Relaxed surfaces of MnCr3O6 (P21)

Miller indices refer to the conventional cell with roughly a = 5.3 Å, b = 4.9 Å, c = 7.4 Å, beta = 95.4°. A slab's termination, or an adsorbate's site, needn't be the most stable one. Unless it was free, the lattice is the bulk crystal's, which may come from another functional.

A (001) slab (12 Cr, 4 Mn and 24 O atoms), relaxed in r2SCAN:
40
Lattice="4.9149 0 0 0 5.3334 0 0 0 27.6871" pbc="T T F"
O 3.247 1.351 7.226
O 4.118 3.996 7.208
Mn 2.538 3.102 7.566
Cr 4.819 0.411 7.68
O 0.984 1.98 8.212
O 1.528 4.639 8.183
Cr 2.482 0.877 8.985
Cr 0.025 3.51 8.971
O 4.191 5.328 9.449
O 3.282 2.622 9.512
O 0.827 3.548 10.741
O 1.733 0.821 10.84
Cr 2.463 2.638 11.25
Cr 0.048 5.285 11.27
O 3.979 1.511 12.007
O 3.439 4.177 12.007
Cr 2.462 0.409 12.704
Mn 4.909 3.035 12.72
O 1.649 2.202 13.048
O 0.759 4.859 13.126
O 3.217 0.474 14.561
O 4.106 3.131 14.639
Mn 2.451 2.298 14.967
Cr 0.005 4.924 14.983
O 0.981 1.156 15.68
O 1.522 3.822 15.68
Cr 2.505 0.049 16.417
Cr 0.005 2.695 16.437
O 4.19 4.512 16.847
O 3.284 1.786 16.946
O 1.734 0.006 18.238
O 0.825 2.712 18.175
Cr 2.482 1.824 18.716
Cr 0.025 4.456 18.702
O 3.986 0.694 19.504
O 3.441 3.353 19.475
Cr 2.361 4.923 20.007
Mn 0.08 2.232 20.121
O 1.66 1.338 20.479
O 0.79 3.982 20.461

A (110) slab (18 Cr, 6 Mn and 36 O atoms), relaxed in r2SCAN with the first 20 atoms held:
60
Lattice="7.2527 0 0 -0.5962 7.4427 0 0 0 23.7488" pbc="T T F"
O 2.848 0.681 10.744
O 0.186 1.722 10.797
O 6.076 4.31 10.766
O 3.474 5.48 10.763
Mn 1.639 6.176 11.126
Cr 5.595 2.442 11.212
Cr 1.978 2.452 11.185
Cr 5.285 6.155 11.156
O -0.098 6.449 11.8
O 5.419 0.519 11.888
O 3.807 2.81 11.909
O 1.449 4.145 11.93
Mn 0.026 0.867 12.593
Cr 3.619 0.887 12.578
Cr -0.334 4.589 12.557
Cr 3.265 4.596 12.57
O 2.466 6.441 12.949
O 1.779 1.557 12.996
O 6.346 2.808 13.004
O 5.069 5.32 12.964
O 6.032 0.853 7.222
O 2.066 4.566 7.187
O 6.775 5.792 7.158
O 3.466 2.036 7.277
Mn 5.018 6.472 7.489
Cr 1.283 6.319 7.599
Cr 5.225 2.597 7.667
Cr 1.706 2.77 7.707
O 4.776 4.498 8.138
O 3.215 6.704 8.071
O 1.454 0.772 8.215
O -0.162 3.058 8.232
Mn 3.314 1.092 8.946
Cr 2.991 4.88 8.886
Cr 6.578 4.878 8.917
Cr 6.928 1.111 8.96
O 5.072 1.834 9.408
O 2.416 3.107 9.425
O 1.143 5.581 9.351
O 5.835 6.701 9.414
O 6.742 0.375 14.332
O 4.104 1.495 14.323
O 0.186 5.168 14.338
O 2.768 4.033 14.382
Cr 2.28 2.128 14.835
Cr 5.868 2.175 14.815
Cr 1.963 5.873 14.829
Mn 5.53 5.884 14.769
O 2.079 0.224 15.575
O 0.475 2.498 15.579
O 5.372 3.869 15.612
O 3.761 6.229 15.607
Cr 0.181 0.524 16.085
Cr 3.51 4.201 16.13
Cr 0.006 4.374 16.063
Mn 3.944 0.624 16.225
O 6.408 6.133 16.43
O 1.748 4.931 16.548
O 5.681 1.182 16.556
O 3.14 2.38 16.574
